Relaxed surfaces of CoZnIr2 (P-6m2)

Miller indices refer to the conventional cell with roughly a = 2.7 Å, c = 8.5 Å. A slab's termination, or an adsorbate's site, needn't be the most stable one. Unless it was free, the lattice is the bulk crystal's, which may come from another functional.

A (0001) slab (2 Co, 4 Ir and 2 Zn atoms, net moment 6 μB), relaxed in r2SCAN with the first 4 atoms held:
8
Lattice="2.7131 0 0 -1.3566 2.3496 0 0 0 28.9129" pbc="T T F"
Ir 0 1.566 5.927
Co 0 0 7.919
Ir 0 1.566 9.979
Zn 0 0 12.131
Ir 0 1.566 14.283
Co 0 0 16.321
Ir 0 1.566 18.358
Zn 0 0 20.552

A (0001) slab with N added as an adsorbate (14 Co, 28 Ir, 1 N and 14 Zn atoms, net moment 41.3 μB), relaxed in r2SCAN with the first 28 atoms held:
57
Lattice="-1.3566 7.0489 0 -6.7828 2.3496 0 0 0 28.9129" pbc="T T F"
Zn 0 0 5.864
Zn -4.07 2.35 5.864
Zn -1.357 2.35 5.864
Zn -5.426 4.699 5.864
Zn -2.713 4.699 5.864
Zn -6.783 7.049 5.864
Zn -4.07 7.049 5.864
Ir -2.713 1.566 8.06
Ir -6.783 3.916 8.06
Ir -4.07 3.916 8.06
Ir -1.357 3.916 8.06
Ir -5.426 6.266 8.06
Ir -2.713 6.266 8.06
Ir -6.783 8.615 8.06
Co 0 0 10.096
Co -4.07 2.35 10.096
Co -1.357 2.35 10.096
Co -5.426 4.699 10.096
Co -2.713 4.699 10.096
Co -6.783 7.049 10.096
Co -4.07 7.049 10.096
Ir -2.713 1.566 12.131
Ir -6.783 3.916 12.131
Ir -4.07 3.916 12.131
Ir -1.357 3.916 12.131
Ir -5.426 6.266 12.131
Ir -2.713 6.266 12.131
Ir -6.783 8.615 12.131
Zn 0 0 14.282
Zn -1.356 2.345 14.282
Zn -4.074 2.352 14.282
Zn -5.427 4.697 14.282
Zn -2.709 4.702 14.282
Zn -4.068 7.049 14.282
Zn -6.784 7.05 14.282
Ir -2.72 1.569 16.424
Ir -6.781 3.914 16.432
Ir -4.064 3.92 16.424
Ir -1.356 3.909 16.424
Ir -5.426 6.266 16.417
Ir -2.713 6.269 16.432
Ir -6.786 8.614 16.432
Co 0 0 18.488
Co -1.35 2.313 18.476
Co -4.105 2.362 18.476
Co -5.424 4.698 18.476
Co -2.684 4.723 18.476
Co -6.786 7.047 18.476
Co -4.07 7.052 18.476
Ir -2.783 1.602 20.457
Ir -1.352 3.837 20.457
Ir -6.767 3.98 20.546
Ir -4.004 3.959 20.457
Ir -2.776 6.248 20.546
Ir -5.426 6.266 20.468
Ir -6.736 8.57 20.546
N 0 0 21.592

A (0001) slab with O added as an adsorbate (14 Co, 28 Ir, 1 O and 14 Zn atoms, net moment 43 μB), relaxed in r2SCAN with the first 28 atoms held:
57
Lattice="-1.3566 7.0489 0 -6.7828 2.3496 0 0 0 28.9129" pbc="T T F"
Ir -2.713 1.566 5.927
Ir -6.783 3.916 5.927
Ir -4.07 3.916 5.927
Ir -1.357 3.916 5.927
Ir -5.426 6.266 5.927
Ir -2.713 6.266 5.927
Ir -6.783 8.615 5.927
Co 0 0 7.919
Co -4.07 2.35 7.919
Co -1.357 2.35 7.919
Co -5.426 4.699 7.919
Co -2.713 4.699 7.919
Co -6.783 7.049 7.919
Co -4.07 7.049 7.919
Ir -2.713 1.566 9.979
Ir -6.783 3.916 9.979
Ir -4.07 3.916 9.979
Ir -1.357 3.916 9.979
Ir -5.426 6.266 9.979
Ir -2.713 6.266 9.979
Ir -6.783 8.615 9.979
Zn 0 0 12.131
Zn -4.07 2.35 12.131
Zn -1.357 2.35 12.131
Zn -5.426 4.699 12.131
Zn -2.713 4.699 12.131
Zn -6.783 7.049 12.131
Zn -4.07 7.049 12.131
Ir -2.713 1.566 14.279
Ir -6.781 3.914 14.28
Ir -4.069 3.919 14.28
Ir -1.357 3.916 14.282
Ir -5.429 6.265 14.28
Ir -2.712 6.266 14.282
Ir -6.783 8.614 14.282
Co -4.081 2.362 16.313
Co -1.34 2.353 16.313
Co -5.426 4.699 16.326
Co -2.714 4.712 16.322
Co -6.794 7.041 16.322
Co -4.075 7.033 16.313
Co -8.127 9.393 16.322
Ir -2.713 1.566 18.308
Ir -6.796 3.916 18.362
Ir -4.063 3.904 18.362
Ir -1.373 3.897 18.355
Ir -5.419 6.277 18.362
Ir -2.722 6.29 18.355
Ir -6.758 8.611 18.355
Zn -5.426 4.699 20.548
Zn -2.709 4.761 20.503
Zn -6.838 7.022 20.503
Zn -8.088 9.364 20.503
Zn -4.171 2.431 20.616
Zn -1.236 2.397 20.616
Zn -4.089 6.921 20.616
O -2.713 1.566 21.502
